Relaxed structures from a DFT study of these cases:
- tetrakis(dimethylamido)hafnium adsorbed on hydroxylated monoclinic HfO2(-111), with 2.3 terminal OH and 2.3 bridging OH per nm²
- the reaction O-H* + Hf(NMe2)4 → O-Hf(NMe2)3* + HNMe2 (Hf(NMe2)4 = tetrakis(dimethylamido)hafnium) on hydroxylated monoclinic HfO2(-111), with 2.3 terminal OH and 2.3 bridging OH per nm²
- the reaction Hf(NMe2)4 → Hf(NMe2)3* + NMe2* (with further changes of bonds; Hf(NMe2)4 = tetrakis(dimethylamido)hafnium) on hydroxylated monoclinic HfO2(-111), with 2.3 terminal OH and 2.3 bridging OH per nm²
- the reaction Hf(NMe2)4 → HfC6H18N3* + C2H6N(H)* (in which the surface's O-H bond parts, with what it took from the surface in brackets; Hf(NMe2)4 = tetrakis(dimethylamido)hafnium) on hydroxylated monoclinic HfO2(-111), with 2.3 terminal OH and 2.3 bridging OH per nm²

They can include metastable forms and reference structures, such as a clean host or a free molecule. Learned potentials proposed many of the starting structures, and made any amorphous part.

A slab (C8H36Hf37N4O78), relaxed in r2SCAN+rVV10 with the first 45 atoms held:
163
Lattice="11.8704 0 0 -4.9449 11.0328 0 0 0 32.5" pbc="T T F"
H 5.751 0.775 6.004
H 0.148 4.439 6
H 6.411 8.122 6.001
O 6.536 0.742 6.556
O 0.933 4.409 6.553
O 7.196 8.091 6.554
H 7.313 2.317 6.789
H 1.708 5.995 6.787
H -3.897 9.674 6.787
O 7.827 3.063 7.194
O 2.221 6.74 7.193
O -3.384 10.418 7.194
O 10.59 0.437 7.717
O 4.985 4.115 7.717
O -0.62 7.793 7.717
O 4.18 0.523 7.891
O -1.425 4.201 7.891
O 4.84 7.878 7.891
O 1.743 1.992 8.309
Hf 9.5 2.307 8.263
O 8.008 5.67 8.308
Hf 3.895 5.984 8.263
O 2.403 9.348 8.307
Hf -1.71 9.662 8.263
Hf 6.26 0.164 8.485
O 8.253 0.694 8.528
Hf 3.756 2.563 8.468
Hf 0.655 3.841 8.484
O 2.648 4.372 8.528
Hf -1.849 6.241 8.467
Hf 6.92 7.519 8.484
O -2.957 8.05 8.527
Hf 4.416 9.918 8.467
Hf 0.508 0.409 8.787
Hf 6.774 4.087 8.787
Hf 1.168 7.764 8.787
O 5.817 2.116 9.188
O 0.213 5.793 9.187
O 6.478 9.47 9.187
O -0.556 2.245 9.378
O 5.71 5.923 9.378
O 0.104 9.6 9.378
O 8.502 3.201 9.728
O 2.897 6.879 9.728
O -2.708 10.556 9.728
O 3.706 2.772 10.428
O -1.909 6.462 10.432
O 4.369 10.134 10.443
O 6.631 0.146 10.801
O 1.006 3.826 10.77
O 7.274 7.522 10.806
O 0.206 0.291 10.947
O 6.473 3.983 10.946
O 0.862 7.658 10.938
Hf 5.505 1.973 11.292
Hf -0.122 5.655 11.283
Hf 6.139 9.344 11.329
Hf -0.266 2.276 11.535
Hf 0.393 9.641 11.533
O 4.219 0.417 11.584
O -1.386 4.09 11.592
Hf 5.994 5.975 11.579
O 4.873 7.76 11.585
O 9.636 1.67 11.702
Hf 8.509 3.491 11.741
O 4.029 5.357 11.696
O -1.592 9.043 11.679
Hf 2.91 7.165 11.754
Hf -2.7 10.847 11.75
Hf 8.396 0.096 12.026
Hf 2.756 3.797 11.96
Hf -2.861 7.488 11.999
O 1.775 1.8 12.329
O 8.043 5.483 12.333
O 2.431 9.14 12.356
O 7.242 1.955 12.509
O 1.621 5.62 12.484
O -3.977 9.307 12.571
O 4.55 2.998 12.83
O -1.076 6.681 12.834
O 5.211 10.253 12.921
O -0.27 2.569 13.551
O 6.031 6.321 13.619
O 0.389 9.935 13.556
O 8.797 3.546 13.897
O 3.183 7.147 13.922
O -2.365 10.919 13.913
O 8.035 0.021 14.112
O 2.422 3.657 14.053
O -3.205 7.347 14.127
Hf 1.481 1.707 14.463
Hf 7.755 5.376 14.455
Hf 2.119 9.026 14.465
O 5.603 1.401 14.736
O -0.003 5.072 14.69
O 0.245 0.107 14.79
Hf 7.587 1.953 14.791
Hf 4.491 3.214 14.784
Hf 1.982 5.594 14.772
Hf -1.105 6.88 14.786
Hf -3.551 9.344 14.847
Hf -1.256 3.498 15.007
O 6.508 3.788 15.007
O 0.897 7.449 14.993
Hf 5.149 10.657 14.976
Hf -0.578 10.852 15.032
Hf 4.939 7.138 15.189
O -1.535 8.897 15.272
O 3.937 8.997 15.346
O 9.649 1.64 15.421
O 4.054 5.204 15.372
O 6.427 8.696 15.436
O 3.272 1.689 15.559
O -2.325 5.331 15.559
O 0.409 2.725 16.068
O 6.752 6.252 16.137
O 1.092 10.061 16.088
H 0.926 3.477 16.471
H 1.601 10.817 16.482
O 7.284 1.361 16.732
O 1.655 5.005 16.706
H 6.499 5.503 16.688
H 0.53 0.647 17.15
N -3.433 9.779 17.117
O 5.477 10.446 17.053
H 8.062 1.336 17.294
H 2.404 4.984 17.307
H 2.527 7.42 17.429
H 2.252 0.707 17.52
N 4.677 7.288 17.477
C 1.334 0.119 17.646
H 10.218 0.152 17.627
H 8.319 5.965 17.602
H -2.039 8.238 17.623
H 3.375 8.968 17.565
H -1.345 9.858 17.577
H 4.254 5.202 17.725
Hf 6.479 8.651 17.794
C -2.249 9.282 17.838
C 3.397 7.927 17.872
C 4.783 6.021 18.229
H 5.819 5.714 18.376
H 1.129 0.089 18.726
C 8.403 6.214 18.653
H -2.391 6.31 18.871
H -2.387 9.39 18.917
N 7.69 7.433 19.003
H 3.269 7.882 18.957
H 4.362 6.131 19.232
H 10.879 0.565 19.255
H 8.052 5.354 19.25
N 5.756 9.504 19.546
H 9.236 0.013 19.694
C 5.371 10.867 19.842
H 5.49 7.609 20.435
H -2.654 7.787 20.42
C 8.119 7.775 20.353
C 5.262 8.657 20.621
H 4.173 8.758 20.736
H 7.752 8.753 20.653
H 10.526 0.077 20.893
H 7.774 7.03 21.087
H 5.707 8.928 21.59

A slab (H12Hf36O78), relaxed in r2SCAN+rVV10 with the first 45 atoms held:
126
Lattice="11.8704 0 0 -4.9449 11.0328 0 0 0 32.5" pbc="T T F"
H 5.751 0.775 6.004
H 0.148 4.439 6
H 6.411 8.122 6.001
O 6.536 0.742 6.556
O 0.933 4.409 6.553
O 7.196 8.091 6.554
H 7.313 2.317 6.789
H 1.708 5.995 6.787
H -3.897 9.674 6.787
O 7.827 3.063 7.194
O 2.221 6.74 7.193
O -3.384 10.418 7.194
O 10.59 0.437 7.717
O 4.985 4.115 7.717
O -0.62 7.793 7.717
O 4.18 0.523 7.891
O -1.425 4.201 7.891
O 4.84 7.878 7.891
O 1.743 1.992 8.309
Hf 9.5 2.307 8.263
O 8.008 5.67 8.308
Hf 3.895 5.984 8.263
O 2.403 9.348 8.307
Hf -1.71 9.662 8.263
Hf 6.26 0.164 8.485
O 8.253 0.694 8.528
Hf 3.756 2.563 8.468
Hf 0.655 3.841 8.484
O 2.648 4.372 8.528
Hf -1.849 6.241 8.467
Hf 6.92 7.519 8.484
O -2.957 8.05 8.527
Hf 4.416 9.918 8.467
Hf 0.508 0.409 8.787
Hf 6.774 4.087 8.787
Hf 1.168 7.764 8.787
O 5.817 2.116 9.188
O 0.213 5.793 9.187
O 6.478 9.47 9.187
O -0.556 2.245 9.378
O 5.71 5.923 9.378
O 0.104 9.6 9.378
O 8.502 3.201 9.728
O 2.897 6.879 9.728
O -2.708 10.556 9.728
O 3.709 2.786 10.427
O -1.912 6.452 10.434
O 4.373 10.135 10.443
O 6.624 0.141 10.8
O 1.007 3.84 10.772
O 7.286 7.524 10.806
O 0.2 0.291 10.949
O 6.471 3.979 10.939
O 0.861 7.663 10.946
Hf 5.498 1.975 11.291
Hf -0.113 5.655 11.281
Hf 6.154 9.336 11.299
Hf -0.269 2.285 11.537
Hf 5.998 5.965 11.546
O 4.221 0.415 11.553
O -1.389 4.084 11.585
O 4.881 7.769 11.569
Hf 0.377 9.643 11.597
O 9.635 1.656 11.713
O 4.037 5.372 11.707
O -1.601 9.036 11.693
Hf -2.689 10.873 11.736
Hf 8.512 3.478 11.755
Hf 2.902 7.188 11.758
Hf 8.354 0.1 12.006
Hf 2.759 3.813 11.964
Hf -2.848 7.468 12.01
O 1.769 1.828 12.31
O 8.026 5.454 12.356
O 2.417 9.155 12.373
O 7.231 1.942 12.51
O 1.63 5.642 12.491
O -3.971 9.322 12.577
O 4.546 2.987 12.834
O -1.077 6.64 12.834
O 5.194 10.246 12.9
O -0.261 2.59 13.558
O 6.031 6.349 13.583
O 0.369 9.942 13.621
O -2.33 10.962 13.834
O 8.817 3.506 13.924
O 3.221 7.217 13.918
O 2.447 3.698 14.052
O -3.222 7.317 14.112
O 3.089 11.024 14.103
Hf 1.501 1.729 14.459
Hf 7.763 5.348 14.493
Hf 2.09 9.059 14.52
Hf -3.514 9.39 14.739
O 0.242 0.151 14.805
O 5.565 1.392 14.825
Hf 7.562 1.911 14.82
Hf 4.505 3.229 14.793
O 0.019 5.037 14.761
Hf 2.006 5.619 14.803
Hf -1.1 6.835 14.788
Hf 5.18 10.582 14.847
O 6.507 3.779 14.941
Hf -1.248 3.449 15.045
O 0.916 7.433 14.997
Hf 5.019 7.168 15.066
O -1.502 8.796 15.168
O 6.42 8.808 15.207
Hf -0.711 10.832 15.196
O 9.684 1.548 15.425
O 4.089 5.297 15.41
O 3.94 9.012 15.543
O 3.25 1.769 15.57
O -2.345 5.307 15.586
O 0.437 2.677 16.098
O 6.657 6.254 16.143
O 1.054 10.054 16.142
O -2.599 10.425 16.438
H 0.958 3.427 16.492
H 1.567 10.793 16.55
O 1.743 4.983 16.721
H 7.173 6.836 16.708
O 7.331 1.37 16.762
H 1.914 0.145 16.859
H 8.138 1.331 17.281
H 2.537 4.944 17.259

A slab (H12Hf36O78), relaxed in r2SCAN+rVV10 with the first 45 atoms held:
126
Lattice="11.8704 0 0 -4.9449 11.0328 0 0 0 32.5" pbc="T T F"
H 5.751 0.775 6.004
H 0.148 4.439 6
H 6.411 8.122 6.001
O 6.536 0.742 6.556
O 0.933 4.409 6.553
O 7.196 8.091 6.554
H 7.313 2.317 6.789
H 1.708 5.995 6.787
H -3.897 9.674 6.787
O 7.827 3.063 7.194
O 2.221 6.74 7.193
O -3.384 10.418 7.194
O 10.59 0.437 7.717
O 4.985 4.115 7.717
O -0.62 7.793 7.717
O 4.18 0.523 7.891
O -1.425 4.201 7.891
O 4.84 7.878 7.891
O 1.743 1.992 8.309
Hf 9.5 2.307 8.263
O 8.008 5.67 8.308
Hf 3.895 5.984 8.263
O 2.403 9.348 8.307
Hf -1.71 9.662 8.263
Hf 6.26 0.164 8.485
O 8.253 0.694 8.528
Hf 3.756 2.563 8.468
Hf 0.655 3.841 8.484
O 2.648 4.372 8.528
Hf -1.849 6.241 8.467
Hf 6.92 7.519 8.484
O -2.957 8.05 8.527
Hf 4.416 9.918 8.467
Hf 0.508 0.409 8.787
Hf 6.774 4.087 8.787
Hf 1.168 7.764 8.787
O 5.817 2.116 9.188
O 0.213 5.793 9.187
O 6.478 9.47 9.187
O -0.556 2.245 9.378
O 5.71 5.923 9.378
O 0.104 9.6 9.378
O 8.502 3.201 9.728
O 2.897 6.879 9.728
O -2.708 10.556 9.728
O 3.711 2.795 10.447
O -1.89 6.475 10.422
O 4.36 10.14 10.431
O 6.628 0.178 10.797
O 1.025 3.821 10.806
O 7.276 7.514 10.774
O 0.209 0.315 10.947
O 0.861 7.656 10.945
O 6.463 3.97 10.95
Hf 5.491 1.984 11.297
Hf -0.103 5.648 11.287
Hf 6.157 9.333 11.279
O 4.213 0.414 11.534
O -1.388 4.088 11.521
Hf 5.99 5.966 11.545
Hf 0.399 9.65 11.545
Hf -0.281 2.296 11.596
O 4.876 7.764 11.565
O 9.62 1.686 11.707
Hf 8.519 3.518 11.737
O 4.026 5.338 11.719
O -1.554 9.038 11.748
Hf 2.905 7.166 11.75
Hf -2.698 10.862 11.756
Hf 8.363 0.122 12
Hf 2.749 3.787 12.026
Hf -2.849 7.481 11.963
O 8.025 5.502 12.314
O 2.432 9.15 12.333
O 1.76 1.798 12.382
O 1.628 5.623 12.52
O -3.971 9.321 12.49
O 7.24 1.97 12.576
O -1.109 6.561 12.84
O 5.199 10.321 12.826
O 4.521 2.885 12.904
O -0.256 2.67 13.625
O 6 6.283 13.568
O 0.469 10.131 13.555
O 8.89 3.601 13.837
O 3.256 7.211 13.893
O -2.368 10.897 13.922
O 2.417 3.686 14.147
O -3.155 7.382 14.055
O 3.067 11.007 14.1
Hf 1.465 1.715 14.507
Hf 7.757 5.407 14.456
Hf 2.186 9.056 14.47
O 0.853 7.516 14.619
Hf 7.708 2.026 14.755
O 6.522 3.819 14.814
Hf 2 5.688 14.815
Hf -1.099 6.913 14.778
O 6.304 8.713 14.769
Hf -3.59 9.297 14.807
Hf 5.182 10.516 14.777
Hf 4.528 3.217 14.85
O 0.278 0.086 15.012
O 0.037 5.104 15.063
Hf 5.009 7.136 15.073
Hf -0.559 10.852 15.059
O 5.771 1.439 15.193
O 9.731 1.446 15.174
Hf -1.368 3.5 15.193
O 4.097 5.182 15.395
O -1.499 8.958 15.419
O -2.359 5.438 15.547
O 3.285 1.65 15.556
O 3.955 9.001 15.558
O 6.706 6.355 16.111
O 1.054 9.893 16.126
O 0.343 2.6 16.181
O 8.641 3.071 16.45
H 7.229 7.101 16.501
O 2.143 6.51 16.658
O -3.848 8.688 16.737
H 0.859 9.166 16.729
H 0.139 1.892 16.801
H 8.207 3.827 16.862
H 2.743 6.098 17.285
H -3.041 8.63 17.256

A slab (C6H29Hf37N3O78), relaxed in r2SCAN+rVV10 with the first 45 atoms held:
153
Lattice="11.8704 0 0 -4.9449 11.0328 0 0 0 32.5" pbc="T T F"
H 5.751 0.775 6.004
H 0.148 4.439 6
H 6.411 8.122 6.001
O 6.536 0.742 6.556
O 0.933 4.409 6.553
O 7.196 8.091 6.554
H 7.313 2.317 6.789
H 1.708 5.995 6.787
H -3.897 9.674 6.787
O 7.827 3.063 7.194
O 2.221 6.74 7.193
O -3.384 10.418 7.194
O 10.59 0.437 7.717
O 4.985 4.115 7.717
O -0.62 7.793 7.717
O 4.18 0.523 7.891
O -1.425 4.201 7.891
O 4.84 7.878 7.891
O 1.743 1.992 8.309
Hf 9.5 2.307 8.263
O 8.008 5.67 8.308
Hf 3.895 5.984 8.263
O 2.403 9.348 8.307
Hf -1.71 9.662 8.263
Hf 6.26 0.164 8.485
O 8.253 0.694 8.528
Hf 3.756 2.563 8.468
Hf 0.655 3.841 8.484
O 2.648 4.372 8.528
Hf -1.849 6.241 8.467
Hf 6.92 7.519 8.484
O -2.957 8.05 8.527
Hf 4.416 9.918 8.467
Hf 0.508 0.409 8.787
Hf 6.774 4.087 8.787
Hf 1.168 7.764 8.787
O 5.817 2.116 9.188
O 0.213 5.793 9.187
O 6.478 9.47 9.187
O -0.556 2.245 9.378
O 5.71 5.923 9.378
O 0.104 9.6 9.378
O 8.502 3.201 9.728
O 2.897 6.879 9.728
O -2.708 10.556 9.728
O 3.706 2.78 10.438
O -1.903 6.455 10.425
O 4.359 10.124 10.437
O 6.627 0.163 10.803
O 1.01 3.826 10.787
O 7.272 7.5 10.786
O 0.201 0.305 10.948
O 6.477 3.968 10.947
O 0.863 7.66 10.937
Hf 5.485 1.981 11.289
Hf -0.105 5.652 11.283
Hf 6.144 9.335 11.312
Hf 5.996 5.951 11.545
Hf 0.391 9.645 11.533
O 4.214 0.422 11.582
Hf -0.265 2.286 11.584
O -1.386 4.092 11.572
O 4.884 7.754 11.607
O 9.621 1.677 11.702
O 4.023 5.344 11.68
Hf 2.907 7.148 11.742
O -1.578 9.046 11.701
Hf 8.537 3.505 11.753
Hf -2.713 10.877 11.759
Hf 8.402 0.092 12.005
Hf 2.74 3.791 12.008
Hf -2.848 7.482 11.96
O 8.041 5.473 12.348
O 2.442 9.137 12.343
O 1.759 1.821 12.358
O 1.62 5.626 12.494
O -3.978 9.311 12.501
O 7.238 1.952 12.551
O -1.073 6.639 12.83
O 4.548 2.978 12.863
O 5.2 10.304 12.877
O -0.323 2.6 13.598
O 5.992 6.201 13.583
O 0.429 9.993 13.552
O 8.832 3.544 13.949
O 3.217 7.167 13.9
O -2.394 10.863 13.9
O 2.436 3.709 14.118
O -3.176 7.363 14.052
O 3.108 11.008 14.129
Hf 2.162 9.035 14.438
Hf 7.762 5.361 14.492
Hf 1.384 1.762 14.577
Hf 7.581 1.963 14.674
O 5.629 1.386 14.823
Hf 4.481 3.204 14.822
Hf -1.111 6.932 14.772
O 0.873 7.535 14.831
O 6.266 8.704 14.803
Hf -3.617 9.288 14.77
O 0.035 5.157 14.914
Hf 2.016 5.673 14.859
Hf 5.173 10.48 14.937
O 0.244 0.062 14.957
O 6.528 3.762 15.026
Hf -0.641 10.847 14.986
Hf 5.006 7.092 15.061
Hf -1.177 3.551 15.237
O 4.098 5.191 15.427
O -1.527 8.951 15.427
O 9.598 1.578 15.486
O -2.343 5.439 15.548
O 3.891 8.927 15.541
O 3.273 1.654 15.564
O 0.432 2.672 16.032
O 6.707 6.36 16.118
O 1.037 10.037 16.159
H 7.232 7.12 16.481
O -3.829 8.658 16.724
H 0.802 9.293 16.727
H 6.781 0.576 16.824
O 7.404 1.329 16.791
O 1.998 6.119 16.814
H -2.975 8.569 17.157
H -0.128 1.191 17.344
H 2.676 5.691 17.343
N 5.37 10.628 17.322
H 7.921 3.774 17.534
Hf 9.268 1.431 17.598
N 10.035 3.418 17.637
H -4.405 10.649 17.694
H 8.89 5.211 17.753
C 11.528 0.238 17.862
H 5.777 8.646 17.929
H 4.051 9.083 17.89
C 8.818 4.159 18.038
H -0.458 5.003 17.985
C 5.05 9.444 18.127
H 0.2 3.386 18.199
C -0.688 3.994 18.353
H 11.437 0.403 18.951
H 2.088 10.82 19.018
H 8.653 4.092 19.121
H 5.094 9.684 19.197
H -0.906 4.079 19.425
N 8.62 1.073 19.511
C 7.503 0.238 19.896
H 6.732 0.813 20.43
H 10.113 2.279 20.377
H 2.872 10.451 20.559
C 9.265 1.653 20.67
H 8.575 2.285 21.251
H 9.649 0.879 21.352

A slab (H12Hf36O78), relaxed in r2SCAN+rVV10 with the first 45 atoms held:
126
Lattice="11.8704 0 0 -4.9449 11.0328 0 0 0 32.5" pbc="T T F"
H 5.751 0.775 6.004
H 0.148 4.439 6
H 6.411 8.122 6.001
O 6.536 0.742 6.556
O 0.933 4.409 6.553
O 7.196 8.091 6.554
H 7.313 2.317 6.789
H 1.708 5.995 6.787
H -3.897 9.674 6.787
O 7.827 3.063 7.194
O 2.221 6.74 7.193
O -3.384 10.418 7.194
O 10.59 0.437 7.717
O 4.985 4.115 7.717
O -0.62 7.793 7.717
O 4.18 0.523 7.891
O -1.425 4.201 7.891
O 4.84 7.878 7.891
O 1.743 1.992 8.309
Hf 9.5 2.307 8.263
O 8.008 5.67 8.308
Hf 3.895 5.984 8.263
O 2.403 9.348 8.307
Hf -1.71 9.662 8.263
Hf 6.26 0.164 8.485
O 8.253 0.694 8.528
Hf 3.756 2.563 8.468
Hf 0.655 3.841 8.484
O 2.648 4.372 8.528
Hf -1.849 6.241 8.467
Hf 6.92 7.519 8.484
O -2.957 8.05 8.527
Hf 4.416 9.918 8.467
Hf 0.508 0.409 8.787
Hf 6.774 4.087 8.787
Hf 1.168 7.764 8.787
O 5.817 2.116 9.188
O 0.213 5.793 9.187
O 6.478 9.47 9.187
O -0.556 2.245 9.378
O 5.71 5.923 9.378
O 0.104 9.6 9.378
O 8.502 3.201 9.728
O 2.897 6.879 9.728
O -2.708 10.556 9.728
O 3.704 2.775 10.434
O -1.905 6.463 10.437
O 4.363 10.13 10.432
O 6.617 0.145 10.789
O 1.011 3.831 10.784
O 7.279 7.5 10.787
O 0.203 0.301 10.943
O 6.476 3.981 10.94
O 0.864 7.657 10.939
Hf 5.493 1.976 11.295
Hf -0.118 5.659 11.294
Hf 6.157 9.328 11.292
Hf -0.262 2.282 11.545
Hf 6 5.96 11.543
O 4.224 0.415 11.604
O -1.386 4.092 11.588
O 4.883 7.764 11.589
Hf 0.39 9.635 11.553
O 9.635 1.673 11.707
Hf 8.515 3.491 11.749
O 4.028 5.362 11.691
O -1.582 9.038 11.691
Hf 2.906 7.174 11.751
Hf -2.702 10.849 11.754
Hf 8.361 0.109 11.988
Hf 2.757 3.803 11.983
Hf -2.854 7.484 12.008
O 1.78 1.8 12.349
O 8.042 5.473 12.357
O 2.427 9.145 12.36
O 7.238 1.951 12.503
O 1.63 5.633 12.503
O -3.975 9.304 12.498
O 4.56 3.007 12.845
O -1.068 6.671 12.854
O 5.179 10.284 12.858
O -0.251 2.614 13.558
O 6.024 6.286 13.575
O 0.393 9.921 13.583
O 8.806 3.533 13.917
O 3.222 7.196 13.921
O -2.376 10.888 13.92
O 2.448 3.677 14.081
O -3.193 7.347 14.132
O 3.088 11.02 14.088
Hf 1.482 1.699 14.498
Hf 7.767 5.366 14.491
Hf 2.133 9.04 14.513
O 0.202 0.145 14.772
O 5.605 1.396 14.755
Hf 7.6 1.929 14.804
Hf 4.505 3.21 14.806
O 0.01 5.073 14.771
Hf 1.997 5.607 14.817
Hf -1.102 6.885 14.817
Hf 5.16 10.571 14.81
O 6.311 8.756 14.933
Hf -3.583 9.351 14.853
Hf -1.245 3.472 15.039
O 6.521 3.781 15.022
Hf 5.009 7.163 15.038
O 0.922 7.449 14.996
Hf -0.596 10.826 15.06
O 9.675 1.569 15.393
O 4.081 5.258 15.437
O -1.497 8.875 15.361
O 3.278 1.682 15.564
O -2.336 5.323 15.578
O 3.917 9.013 15.566
O 0.424 2.697 16.095
O 6.644 6.3 16.137
O 1.089 10.069 16.112
H 0.942 3.437 16.509
H 1.606 10.816 16.511
O 7.325 1.361 16.74
O 1.718 5.002 16.74
H 6.405 5.586 16.738
O -3.57 9.824 16.78
H 8.12 1.309 17.276
H 2.507 4.958 17.286
H -2.928 9.415 17.363

A slab (C8H36Hf37N4O78), relaxed in r2SCAN+rVV10 with the first 45 atoms held:
163
Lattice="11.8704 0 0 -4.9449 11.0328 0 0 0 32.5" pbc="T T F"
H 5.751 0.775 6.004
H 0.148 4.439 6
H 6.411 8.122 6.001
O 6.536 0.742 6.556
O 0.933 4.409 6.553
O 7.196 8.091 6.554
H 7.313 2.317 6.789
H 1.708 5.995 6.787
H -3.897 9.674 6.787
O 7.827 3.063 7.194
O 2.221 6.74 7.193
O -3.384 10.418 7.194
O 10.59 0.437 7.717
O 4.985 4.115 7.717
O -0.62 7.793 7.717
O 4.18 0.523 7.891
O -1.425 4.201 7.891
O 4.84 7.878 7.891
O 1.743 1.992 8.309
Hf 9.5 2.307 8.263
O 8.008 5.67 8.308
Hf 3.895 5.984 8.263
O 2.403 9.348 8.307
Hf -1.71 9.662 8.263
Hf 6.26 0.164 8.485
O 8.253 0.694 8.528
Hf 3.756 2.563 8.468
Hf 0.655 3.841 8.484
O 2.648 4.372 8.528
Hf -1.849 6.241 8.467
Hf 6.92 7.519 8.484
O -2.957 8.05 8.527
Hf 4.416 9.918 8.467
Hf 0.508 0.409 8.787
Hf 6.774 4.087 8.787
Hf 1.168 7.764 8.787
O 5.817 2.116 9.188
O 0.213 5.793 9.187
O 6.478 9.47 9.187
O -0.556 2.245 9.378
O 5.71 5.923 9.378
O 0.104 9.6 9.378
O 8.502 3.201 9.728
O 2.897 6.879 9.728
O -2.708 10.556 9.728
O 3.703 2.773 10.426
O -1.908 6.465 10.437
O 4.37 10.128 10.447
O 6.633 0.144 10.793
O 1.002 3.836 10.78
O 7.276 7.514 10.816
O 0.203 0.289 10.946
O 6.473 3.985 10.944
O 0.867 7.659 10.941
Hf 5.502 1.972 11.287
Hf -0.139 5.669 11.316
Hf 6.143 9.341 11.335
Hf -0.266 2.278 11.529
Hf 0.401 9.643 11.53
O 4.218 0.42 11.582
O -1.39 4.087 11.596
Hf 5.996 5.975 11.575
O 4.875 7.763 11.608
O 9.634 1.667 11.687
Hf 8.508 3.483 11.736
O 4.02 5.364 11.689
Hf 2.906 7.168 11.745
O -1.58 9.045 11.69
Hf -2.701 10.851 11.743
Hf 8.399 0.096 12.028
Hf 2.751 3.798 11.959
Hf -2.823 7.474 12.017
O 1.767 1.803 12.322
O 8.04 5.478 12.341
O 2.442 9.142 12.357
O 7.236 1.944 12.499
O 1.621 5.628 12.511
O -3.97 9.299 12.553
O 4.548 3.01 12.822
O -1.076 6.655 12.881
O 5.216 10.276 12.94
O 0.423 9.971 13.539
O -0.281 2.555 13.551
O 6.004 6.271 13.628
O 8.782 3.508 13.873
O 3.179 7.181 13.925
O -2.391 10.934 13.895
O 8.041 0.021 14.123
O 2.412 3.652 14.05
O -3.188 7.336 14.149
Hf 7.754 5.359 14.438
Hf 1.465 1.702 14.473
Hf 2.109 9.05 14.473
O 5.598 1.428 14.696
Hf 7.578 1.96 14.779
Hf 4.484 3.21 14.775
O -0.013 5.082 14.785
Hf 1.952 5.593 14.766
Hf -3.542 9.315 14.793
O 0.254 0.099 14.906
Hf -1.123 6.888 14.941
Hf -1.272 3.471 15.01
O 6.501 3.818 15.039
O 0.914 7.458 15.02
Hf 5.147 10.633 15.006
Hf -0.591 10.87 14.996
Hf 4.877 7.114 15.13
O 6.295 8.704 15.169
O -1.47 8.973 15.231
O 4.036 5.198 15.363
O 9.635 1.633 15.458
O 9.499 5.247 15.515
O 3.876 9.028 15.487
O 3.263 1.686 15.567
O 0.415 2.721 16.06
O 1.083 10.12 16.085
O 6.851 6.39 16.184
H 0.941 3.482 16.446
H 1.579 10.902 16.454
O 7.22 1.423 16.721
O 1.718 4.915 16.71
H 6.642 5.636 16.748
O -3.556 9.035 16.792
H 2.554 4.759 17.159
H 8.004 1.375 17.271
N -1.303 7.116 17.346
H -2.053 7.818 17.314
H 2.931 8.358 17.339
H 0.637 0.327 17.389
Hf 6.577 8.494 17.41
H 0.209 8.589 17.406
N 5.634 10.455 17.358
N 4.688 7.163 17.453
H 4.795 5.024 17.622
H 3.558 10.161 17.727
H 11.18 1.398 17.827
H 9.146 5.634 17.813
H 2.658 6.698 17.84
C 11.561 0.377 17.919
C 3.344 7.544 17.922
C -0.139 7.744 17.994
H -1.035 5.177 18.103
H 0.654 7.001 18.051
C 5.033 5.929 18.198
C -1.763 5.99 18.172
C 4.44 10.578 18.206
H 9.199 0.605 18.425
H 6.087 5.886 18.501
H 11.741 0.163 18.981
H 3.352 7.853 18.977
H -0.39 8.075 19.009
H 4.472 5.879 19.134
H -1.848 6.288 19.223
H -2.82 9.026 19.156
H 4.572 10.093 19.185
N 7.071 8.367 19.403
C -3.509 8.742 19.952
H 5.155 7.833 20.103
H -3.061 7.919 20.53
C 6.157 8.041 20.48
H -3.603 9.597 20.639
H 6.491 7.16 21.048
H 6.075 8.872 21.197
